Relaxed structures from a DFT study of one Hf atom on free-standing monolayer 1H-NbS2 with one S vacancy in the upper face

They can include metastable forms and reference structures, such as a clean host or a free molecule. Learned potentials proposed many of the starting structures, and made any amorphous part.

A slab (HfNb16S31, net moment 2 μB), relaxed in rev-vdW-DF2:
48
Lattice="13.3287 0 0 -6.6643 11.543 0 0 0 17" pbc="T T F"
S 3.636 0.05 6.608
S 1.663 2.847 6.69
S 5.069 2.914 6.768
S 0.036 5.735 6.78
S 9.986 5.722 6.767
S 3.402 5.812 6.798
S 6.704 5.828 6.81
S -1.623 8.618 6.752
S 0.085 11.524 6.841
S 8.352 2.824 6.851
S 1.73 8.682 6.899
S -5.39 10.099 6.906
S 11.762 2.473 7.042
S 5.031 8.845 7.023
Hf 5.781 11.337 7.036
S 3.328 11.523 7.156
Nb 1.894 0.906 8.1
Nb -3.283 9.596 8.224
Nb 5.044 0.971 8.337
Nb 0.032 3.842 8.343
Nb 3.391 3.836 8.29
Nb -1.69 6.673 8.322
Nb 9.988 3.826 8.377
Nb 6.696 3.866 8.358
Nb 8.364 6.631 8.398
Nb 1.709 6.697 8.371
Nb 5.029 6.739 8.427
Nb -0.012 9.614 8.399
Nb 8.238 0.971 8.525
Nb 3.234 9.532 8.644
Nb 6.69 9.238 8.983
Nb 11.114 1.192 9.22
S 13.233 0.064 9.425
S 1.701 2.761 9.793
S -3.315 11.489 9.817
S 5.003 2.898 9.901
S 3.351 5.688 9.916
S 9.995 5.725 9.946
S 0.019 5.756 9.894
S -1.694 8.609 9.869
S 8.335 2.933 9.999
S 6.686 5.752 9.971
S 1.53 8.535 10.032
S -0.107 11.507 9.999
S -4.721 8.554 10.053
S -1.577 3.194 10.191
S 4.846 8.543 10.268
S 2.993 11.35 10.392

A slab (HfNb16S31, net moment 2 μB), relaxed in rev-vdW-DF2:
48
Lattice="13.3287 0 0 -6.6643 11.543 0 0 0 17" pbc="T T F"
S 0.036 0.024 6.586
S 3.357 0.008 6.679
S -1.679 2.935 6.676
S 1.684 2.907 6.677
S 0.009 5.794 6.749
S -4.969 8.627 6.678
S 4.97 8.64 6.732
S -1.642 8.654 6.745
S 3.297 11.529 6.73
S 6.666 0.007 6.771
S 5.009 2.901 6.757
S 8.33 2.903 6.783
S 3.339 5.775 6.774
S 6.668 5.779 6.786
S 9.988 5.769 6.799
S 1.684 8.666 6.765
Nb 11.706 0.942 8.119
Nb 6.667 9.676 8.125
Nb 1.7 0.98 8.174
Nb 4.976 0.985 8.312
Nb 8.319 0.98 8.322
Nb 0.024 3.822 8.259
Nb 3.33 3.825 8.318
Nb 10.031 3.808 8.336
Nb -1.637 6.747 8.331
Nb 4.999 6.724 8.332
Nb 1.676 6.756 8.327
Nb 8.32 6.773 8.336
Nb -3.341 9.642 8.257
Nb 0.019 9.615 8.323
Nb 3.348 9.626 8.333
Nb 6.639 3.84 8.353
S 3.242 0.011 9.825
S -1.566 2.761 9.832
S 1.629 2.803 9.832
S -5.057 8.807 9.829
S 6.641 0.014 9.872
S 10.013 0.074 9.92
S 4.982 2.882 9.902
S 8.338 2.898 9.896
S 0.008 5.731 9.871
S 3.329 5.749 9.884
S -3.332 5.772 9.883
S 6.674 5.783 9.9
S 5.069 8.648 9.931
S -1.695 8.688 9.87
S 1.699 8.679 9.905
Hf 5.597 10.942 10.415

A slab (HfNb16S31, net moment 2 μB), relaxed in rev-vdW-DF2:
48
Lattice="13.3287 0 0 -6.6643 11.543 0 0 0 17" pbc="T T F"
S -3.341 6.079 6.677
S 8.119 2.626 6.764
S 6.603 5.722 6.901
S 4.905 8.589 6.945
S -4.999 8.675 6.893
S 3.16 11.402 6.876
S 1.792 2.793 7.029
S 5.024 2.799 7.018
S 0.026 5.689 7.025
S -1.678 8.639 7.035
S 3.289 5.766 7.055
S 1.574 8.522 7.069
S -0.108 11.425 7.054
S -3.375 11.537 7.11
S -6.521 11.454 7.235
S -1.721 3.009 7.411
Nb 9.537 4.161 7.887
Hf 11.556 0.786 8.365
Nb 8.209 6.789 8.446
Nb 8.258 0.828 8.526
Nb 6.677 3.851 8.507
Nb -1.683 6.675 8.537
Nb 6.634 9.344 8.467
Nb 4.987 0.929 8.647
Nb 3.446 3.826 8.585
Nb 0.264 3.856 8.625
Nb 5.049 6.685 8.56
Nb 3.23 9.496 8.567
Nb -3.356 9.586 8.597
Nb 1.763 1.073 8.745
Nb 1.624 6.613 8.671
Nb -0.053 9.507 8.651
S 8.668 2.857 9.925
Nb -2.114 3.748 9.904
S 9.849 5.735 9.957
S 5.144 2.861 10.15
S 6.677 5.727 10.098
S 4.987 8.645 10.118
S 8.261 8.628 10.126
S 3.317 11.426 10.089
S -0.534 1.829 10.248
S 3.38 5.776 10.155
S -1.738 8.545 10.164
S 1.635 8.556 10.203
S -3.374 11.474 10.235
S 0.02 11.49 10.177
S 1.977 3.018 10.283
S -0.248 5.577 10.323

A slab (HfNb16S31, net moment 2 μB), relaxed in rev-vdW-DF2:
48
Lattice="13.3287 0 0 -6.6643 11.543 0 0 0 17" pbc="T T F"
S 1.783 2.74 5.956
S 0.055 5.899 5.974
S 5.052 2.815 6.093
S 3.415 5.761 6.129
S 9.955 5.795 6.056
S -1.687 8.631 6.148
S -3.332 11.426 6.096
S 8.295 2.65 6.163
S 6.673 5.725 6.152
S 8.272 8.616 6.176
S 1.755 8.7 6.241
S 0.028 11.457 6.211
S 4.985 8.715 6.307
S 10.223 0.049 6.767
S 11.744 2.656 7.299
Nb 0.319 4.042 7.388
Nb 9.757 3.972 7.55
Nb 3.397 3.784 7.631
Nb 4.951 0.912 7.688
Nb 1.875 0.985 7.676
Nb 6.647 3.789 7.685
Nb -1.674 6.722 7.658
Nb 1.747 6.711 7.681
Nb 8.295 6.687 7.736
Nb -3.369 9.541 7.732
Nb 5.058 6.668 7.751
Nb -0.032 9.509 7.761
Nb 8.192 0.81 7.898
Nb 6.695 9.32 7.888
Nb 3.291 9.512 7.998
Hf 11.244 0.975 9.04
S -6.576 11.466 8.966
S 1.648 2.886 9.181
S 3.364 5.674 9.243
S 4.994 2.824 9.25
S 8.371 2.812 9.309
S 0.064 5.743 9.251
S 6.687 5.657 9.298
S -1.708 8.543 9.289
S -3.343 11.498 9.296
S 10.016 5.712 9.362
S 1.573 8.472 9.374
S 8.371 8.516 9.399
S -0.173 11.445 9.352
Nb -1.583 4.04 9.484
S 4.998 8.518 9.465
S 2.812 11.161 9.868
S 11.628 2.321 11.044

A slab (HfNb16S31, net moment 2 μB), relaxed in rev-vdW-DF2:
48
Lattice="13.3287 0 0 -6.6643 11.543 0 0 0 17" pbc="T T F"
S 3.171 11.278 6.509
S -1.565 3.245 6.561
S 4.939 3.226 6.576
S 0.139 11.313 6.584
S 8.333 2.949 6.722
S -3.318 5.877 6.898
S 0.041 5.9 6.921
S 3.305 5.87 6.927
S 6.676 5.866 6.897
S 1.668 8.592 6.902
S -1.792 8.71 7.086
S 5.146 8.685 7.08
S -4.984 8.721 7.188
S -3.242 11.475 7.434
S 6.538 11.47 7.483
Nb 11.214 1.237 7.597
S 1.654 2.272 7.61
Nb 5.383 1.248 7.714
Nb 8.346 1.022 8.234
Nb 6.67 3.894 8.346
Nb 9.984 3.881 8.331
Nb 0.099 4.07 8.446
Nb 0.031 9.607 8.441
Nb 3.312 9.583 8.417
Nb 3.28 4.033 8.469
Nb -1.686 6.732 8.545
Nb 5.031 6.709 8.54
Nb 8.338 6.678 8.559
Nb 1.676 6.753 8.563
Nb 6.748 9.429 8.898
Nb -3.39 9.489 8.908
Nb 3.091 1.204 9.42
Hf 0.239 1.189 9.539
S 6.573 0.106 9.741
S 10.158 0.106 9.683
S 11.696 2.748 9.713
S 4.951 2.72 9.792
S 8.332 2.846 9.865
S 6.64 5.631 10.056
S 10.039 5.634 10.051
S -0.025 5.78 10.117
S 3.376 5.785 10.109
S 1.684 8.746 10.056
S -1.57 8.679 10.201
S 4.911 8.675 10.193
S 1.703 3.105 10.379
S 8.341 8.198 10.374
S -4.921 10.985 10.491

A slab (HfNb16S31, net moment 2 μB), relaxed in rev-vdW-DF2:
48
Lattice="13.3287 0 0 -6.6643 11.543 0 0 0 17" pbc="T T F"
S -4.135 9.166 6.01
S 5.564 7.887 6.372
S 3.38 0.29 7.172
Nb 7.906 7.744 7.192
S -1.362 8.644 7.227
S 1.636 2.984 7.293
S 3.225 5.734 7.312
S 5.009 2.907 7.448
S 11.535 2.948 7.448
S -0.003 5.806 7.352
S 6.722 0.097 7.469
S 8.295 2.915 7.564
S 6.806 5.57 7.611
S 9.788 5.994 7.592
S 2.057 8.824 7.742
Hf 4.751 9.697 7.719
S 9.895 0.064 7.786
S 6.56 11.295 8.03
Nb -3.203 9.732 8.361
Nb 4.913 6.598 8.726
Nb 1.672 1.145 8.797
Nb -0.021 3.882 8.945
Nb -1.589 6.782 8.942
Nb 4.983 0.969 8.967
Nb 3.293 3.874 8.96
Nb 1.591 6.743 8.974
Nb -0.021 9.709 8.99
Nb 11.577 1.243 9.117
Nb 9.955 3.908 9.101
Nb 8.227 1.106 9.202
Nb 6.543 3.759 9.162
S 8.121 8.699 9.374
Nb 8.273 6.314 9.646
Nb 2.802 9.978 9.905
S 4.903 8.777 9.96
S -1.89 8.789 10.31
S -3.544 11.425 10.254
S 1.61 2.868 10.494
S -0.01 5.784 10.542
S 3.286 5.834 10.462
S 4.827 2.818 10.62
S 6.546 0.003 10.652
S -1.628 3.053 10.656
S 8.289 3.049 10.754
S 6.298 5.795 10.754
S -3.093 5.855 10.792
S 1.311 8.488 10.844
S 10.033 0.427 10.99

A slab (HfNb16S31, net moment 2 μB), relaxed in rev-vdW-DF2:
48
Lattice="13.3287 0 0 -6.6643 11.543 0 0 0 17" pbc="T T F"
S 5.273 7.853 6.191
S -4.334 8.963 6.17
S 3.398 0.198 7.054
S 3.149 5.714 7.15
S 1.65 2.94 7.151
S -1.442 8.614 7.214
S 6.729 0.108 7.329
S 5.041 2.961 7.253
S -0.036 5.797 7.299
S 11.584 2.922 7.355
S 8.336 3.015 7.453
S 7.063 5.976 7.491
Nb 7.333 8.441 7.534
Hf 4.498 9.704 7.454
S 9.849 0.177 7.612
S -3.348 5.855 7.636
S 1.975 8.847 7.595
S 6.599 11.013 8.008
Nb -3.231 9.741 8.417
Nb 4.876 6.548 8.534
Nb 1.665 1.07 8.615
Nb 4.993 1.01 8.797
Nb 0.031 3.825 8.839
Nb 3.32 3.858 8.79
Nb 11.638 1.155 8.943
Nb 6.55 3.929 8.92
Nb 1.599 6.73 8.86
Nb -0.053 9.753 8.901
Nb -1.539 6.759 8.98
Nb 8.203 1.165 9.06
Nb 10.042 3.869 9.068
Nb 8.375 6.424 9.571
S 4.875 8.734 9.696
Nb 2.798 10.002 9.741
S 8.221 8.77 9.77
S -3.491 11.507 10.168
S 1.67 2.793 10.33
S 3.313 5.811 10.315
S -1.844 8.806 10.313
S 4.909 2.888 10.417
S 6.527 0.074 10.524
S -1.531 2.919 10.544
S 0.079 5.723 10.48
S 8.229 3.099 10.591
S 6.347 5.83 10.582
S 1.339 8.505 10.717
S 10.019 0.433 10.83
S -3.057 5.763 10.78

A slab (HfNb16S31, net moment 2 μB), relaxed in rev-vdW-DF2:
48
Lattice="13.3287 0 0 -6.6643 11.543 0 0 0 17" pbc="T T F"
S -5.325 10.308 6.511
S 3.717 0.219 6.625
S 4.812 8.513 6.62
S 1.591 2.951 6.805
S -1.653 8.563 6.798
S 6.789 0.031 6.948
S 5.09 2.976 6.943
S -0.084 5.71 6.943
S 3.326 5.725 6.89
S 1.63 8.673 6.882
S 8.349 2.905 7.135
S 6.767 5.892 7.21
S 10.116 0.039 7.285
S 11.636 2.692 7.314
S 9.843 5.799 7.258
Hf 5.737 10.74 7.46
Nb 7.151 8.262 7.581
Nb 1.853 0.983 8.099
Nb -3.266 9.731 8.091
Nb 5.033 0.982 8.439
Nb 1.638 6.714 8.436
Nb 3.353 3.83 8.459
Nb 4.794 6.685 8.531
Nb -0.024 9.636 8.454
Nb 0.005 3.882 8.582
Nb -1.656 6.713 8.557
Nb 3.172 9.421 8.553
Nb 8.279 0.954 8.668
Nb 6.61 3.818 8.654
Nb 9.936 3.804 8.764
Nb 8.258 6.255 9.288
Nb 11.183 1.211 9.401
S 5.508 8.974 9.39
S -0.017 0.143 9.516
S -4.912 8.612 9.568
S -3.397 11.497 9.809
S 1.7 2.741 9.918
S -1.791 8.739 9.913
S 4.905 2.826 10.102
S 3.216 5.743 10.073
S 0.041 5.801 10.097
S 1.559 8.556 10.078
S -0.101 11.477 10.101
S 8.262 2.852 10.276
S 6.322 5.649 10.424
S -3.079 5.766 10.415
S 3.055 11.275 10.438
S -1.533 3.156 10.489

A slab (HfNb16S31, net moment 2 μB), relaxed in rev-vdW-DF2:
48
Lattice="13.3287 0 0 -6.6643 11.543 0 0 0 17" pbc="T T F"
S 4.725 8.512 6.682
S -1.625 3.154 6.836
S -4.717 8.646 6.84
S 3.132 11.518 6.771
S 3.301 5.707 7.029
S 6.721 5.773 7.046
S -0.015 5.85 7.046
S 1.549 8.656 6.975
S 3.396 0.063 7.12
S 6.643 0.074 7.1
S 1.713 2.921 7.086
S 5.036 2.911 7.087
S 8.339 2.934 7.098
S -3.35 5.819 7.09
S -1.635 8.715 7.084
S 0.096 0.019 7.741
Nb 6.59 9.167 7.906
Nb 11.36 1.17 8.048
Nb 3.238 9.609 8.412
Nb 4.973 6.683 8.521
Nb 8.359 0.97 8.624
Nb 0.03 3.935 8.576
Nb 10.013 3.892 8.628
Nb -1.681 6.797 8.641
Nb 1.684 6.773 8.589
Nb 8.319 6.802 8.63
Nb -3.285 9.665 8.641
Nb 0.032 9.69 8.639
Nb 5.048 1.045 8.71
Nb 3.394 3.863 8.671
Nb 6.669 3.884 8.674
Nb 1.947 1.144 8.793
S 5.001 8.703 9.935
S 10.239 0.003 10.033
S -1.567 2.745 10.008
S 8.068 9 10.009
S 1.746 8.718 10.135
Hf 6.018 10.908 10.085
S 6.736 0.049 10.23
S 8.387 2.92 10.195
S -3.346 5.83 10.201
S 0.016 5.811 10.17
S 3.352 5.824 10.164
S 6.663 5.853 10.172
S -1.656 8.716 10.212
S 3.384 0.01 10.318
S 5.04 2.946 10.267
S 1.626 2.984 10.276

A slab (HfNb16S31, net moment 2 μB), relaxed in rev-vdW-DF2:
48
Lattice="13.3287 0 0 -6.6643 11.543 0 0 0 17" pbc="T T F"
S 1.673 3.225 6.679
S -1.727 3.107 6.763
S -3.164 11.331 6.841
S 3.135 11.397 6.834
S 5.041 2.866 7.045
S -0.04 5.906 6.974
S 3.39 5.862 7.029
S 1.608 8.66 7.046
S 6.63 0.021 7.089
S 8.309 2.884 7.095
S 6.678 5.757 7.088
S 9.938 5.785 7.097
S -1.683 8.632 7.084
S 5.01 8.631 7.091
S 8.323 8.602 7.124
S -6.619 11.483 7.742
Nb 2.04 1.28 7.901
Nb 11.342 1.155 8.034
Nb -0.021 3.965 8.408
Nb 3.378 3.923 8.521
Nb 4.951 0.969 8.629
Nb 8.316 0.957 8.626
Nb 10.02 3.849 8.62
Nb -1.694 6.698 8.637
Nb 1.658 6.728 8.589
Nb -3.33 9.582 8.644
Nb -0.045 9.63 8.641
Nb 3.287 9.578 8.578
Nb 6.652 3.853 8.674
Nb 5.031 6.701 8.673
Nb 8.302 6.677 8.711
Nb 6.665 9.318 8.803
S 1.642 2.886 9.93
S 10.188 0.017 10.004
S 2.916 0.083 10.006
S -1.533 2.704 10.024
Hf 0.235 0.906 10.082
S 0.004 5.7 10.133
S 6.624 0.012 10.201
S 8.347 2.849 10.194
S 4.943 2.875 10.172
S 10.008 5.712 10.229
S 3.312 5.756 10.164
S -1.693 8.648 10.213
S 1.656 8.652 10.172
S 6.65 5.734 10.267
S -4.963 8.633 10.321
S 4.909 8.671 10.28
